Relaxed structures: I-42m Cu2CdGeSe4(001) on P-4m2 InGaAs2(001) [zincblende (100)]

1 cell of Cu2CdGeSe4(001) on 2 of InGaAs2(001), with [100] along [110]; the film is strained by +1.5% and +1.5% in the plane and −2.1% along its normal. The learned potential PET-MAD placed the film on the substrate, for up to three pairs of terminations. DFT then relaxed up to 6 Å on each side of the interface, with the rest of the substrate held and the rest of the film rigid, and the same atoms of each slab alone.

The interface (16 As, 4 Cd, 8 Cu, 8 Ga, 4 Ge, 8 In and 16 Se atoms), relaxed in r2SCAN+rVV10:
64
Lattice="4.1287 4.1287 0 -4.1287 4.1287 0 0 0 56" pbc="T T F"
In 0 0.005 6.548
As 0.001 2.473 6.797
As 0.002 5.793 6.799
Ga -2.065 2.064 8.248
Ga 2.063 2.063 8.248
As -2.076 4.127 9.646
As 2.077 4.128 9.644
In 0 0 11.243
In 0 4.129 11.243
As 0 2.064 12.844
As 0 6.193 12.844
Ga -2.064 2.064 14.207
Ga 2.064 2.064 14.207
As -2.064 4.129 15.57
As 2.064 4.129 15.57
In 0 0 17.172
In 0 4.129 17.172
As 0 2.064 18.773
As 0 6.193 18.773
Ga -2.064 2.064 20.136
Ga 2.064 2.064 20.136
As -2.064 4.129 21.499
As 2.064 4.129 21.499
In 0 0 23.101
In 0 4.129 23.101
As -0.017 2.075 24.696
As 0.011 6.182 24.695
Ga 2.061 2.066 26.025
Ga 2.061 6.195 26.088
As 2.277 4.09 27.431
As -2.287 4.171 27.43
In -0.005 4.13 28.554
Cu 4.124 4.13 28.869
Se -0.117 1.969 30.278
Se 0.103 6.291 30.279
Ge 2.058 6.194 31.716
Cd 2.057 2.065 31.802
Se -2.071 3.953 33.224
Se 2.058 4.306 33.225
Cu -0.007 4.131 34.444
Cu 4.122 4.13 34.445
Se 0.159 2.066 35.669
Se -0.17 6.194 35.672
Ge 2.058 2.063 37.145
Cd 2.059 6.189 37.144
Se 2.058 3.962 38.619
Se -2.074 4.289 38.616
Cu -0.009 4.129 39.845
Cu 4.12 4.13 39.847
Se -0.17 2.066 41.076
Se 0.159 6.195 41.073
Cd 2.059 2.06 42.547
Ge 2.058 6.191 42.548
Se -2.071 3.962 44.022
Se 2.055 4.289 44.02
Cu 4.12 4.129 45.249
Cu -0.009 4.13 45.251
Se 0.15 2.071 46.461
Se -0.163 6.191 46.466
Ge 2.056 2.061 47.93
Cd 2.06 6.191 47.999
Se 2.227 3.916 49.434
Se -2.235 4.336 49.437
Cu -0.004 4.121 49.472

The strained slab of I-42m Cu2CdGeSe4(001) alone (4 Cd, 8 Cu, 4 Ge and 16 Se atoms), relaxed in r2SCAN+rVV10:
32
Lattice="4.1287 4.1287 0 -4.1287 4.1287 0 0 0 33.6" pbc="T T F"
Cu -0.004 0.004 7.142
Se -0.21 2.234 7.197
Se 0.199 6.03 7.197
Cd 2.059 2.064 8.654
Ge 2.059 6.194 8.711
Se -2.075 3.971 10.181
Se 2.064 4.286 10.18
Cu -0.005 4.129 11.398
Cu 4.122 4.128 11.402
Se 0.158 2.064 12.624
Se -0.171 6.192 12.627
Ge 2.057 2.061 14.1
Cd 2.058 6.187 14.098
Se 2.056 3.96 15.573
Se -2.075 4.287 15.571
Cu -0.01 4.127 16.8
Cu 4.119 4.128 16.802
Se -0.171 2.064 18.03
Se 0.158 6.193 18.028
Cd 2.058 2.058 19.502
Ge 2.057 6.189 19.503
Se -2.072 3.96 20.977
Se 2.054 4.287 20.974
Cu -0.01 4.128 22.206
Cu 4.118 4.127 22.204
Se 0.149 2.069 23.416
Se -0.165 6.189 23.421
Ge 2.055 2.058 24.885
Cd 2.059 6.189 24.954
Se 2.226 3.914 26.389
Cu -0.005 4.119 26.427
Se -2.236 4.334 26.392

The interface (16 As, 4 Cd, 8 Cu, 8 Ga, 4 Ge, 8 In and 16 Se atoms), relaxed in r2SCAN+rVV10:
64
Lattice="4.1287 4.1287 0 -4.1287 4.1287 0 0 0 56" pbc="T T F"
As -2.066 3.893 6.596
As 2.061 4.356 6.595
Ga -2.064 6.188 6.564
In -0.003 4.122 8.286
In -0.003 8.253 8.283
As -0.003 2.058 9.904
As 0.005 6.189 9.905
Ga -2.064 2.064 11.258
Ga 2.064 2.064 11.258
As -2.064 4.129 12.62
As 2.064 4.129 12.62
In 0 0 14.222
In 0 4.129 14.222
As 0 2.064 15.824
As 0 6.193 15.824
Ga -2.064 2.064 17.187
Ga 2.064 2.064 17.187
As -2.064 4.129 18.549
As 2.064 4.129 18.549
In 0 0 20.151
In 0 4.129 20.151
As 0 2.064 21.753
As 0 6.193 21.753
Ga -2.064 2.064 23.116
Ga 2.064 2.064 23.116
As -2.039 4.131 24.473
As 2.039 4.126 24.473
In 0 0 26.017
In 0 4.128 26.12
As 0.111 2.01 27.681
As -0.112 6.246 27.68
Ga -2.065 2.065 28.656
Cu -2.064 6.192 28.994
Se -1.954 4.13 30.265
Se 1.951 4.125 30.265
Ge -0.001 4.125 31.702
Cd -0.002 8.253 31.784
Se 0.011 2.238 33.208
Se -0.016 6.011 33.209
Cu -2.068 6.188 34.44
Cu 2.061 6.189 34.415
Se -2.231 4.124 35.655
Se 2.227 4.125 35.652
Cd -0.002 4.118 37.126
Ge -0.003 8.25 37.127
Se -0.004 1.892 38.602
Se -0.006 6.348 38.599
Cu 2.059 2.06 39.83
Cu 2.058 6.187 39.828
Se -1.902 4.125 41.056
Se 1.898 4.124 41.059
Ge -0.003 4.121 42.531
Cd -0.002 8.247 42.53
Se -0.006 2.219 44.002
Se -0.004 6.02 44.005
Cu 2.058 2.059 45.232
Cu 2.059 6.189 45.234
Se -2.225 4.12 46.449
Se 2.218 4.129 46.444
Ge -0.005 8.248 47.913
Cd -0.001 4.12 47.982
Se 0.166 1.846 49.417
Se -0.167 6.394 49.42
Cu 2.063 6.18 49.455
